Relaxed crystal structures

Bi4SeS5 (C2/m), relaxed in r2SCAN+rVV10:
{"group": "C2/m", "cell": {"a": 17.631, "b": 4.068, "c": 8.158, "beta": 105.47}, "sites": [["Bi", "4i", 0.1823, 0, 0.1128], ["Bi", "4i", 0.4844, 0, 0.7231], ["Se", "2a", 0, 0, 0], ["S", "2c", 0, 0, 0.5], ["S", "4i", 0.3372, 0, 0.1365], ["S", "4i", 0.3332, 0, 0.6542]]}
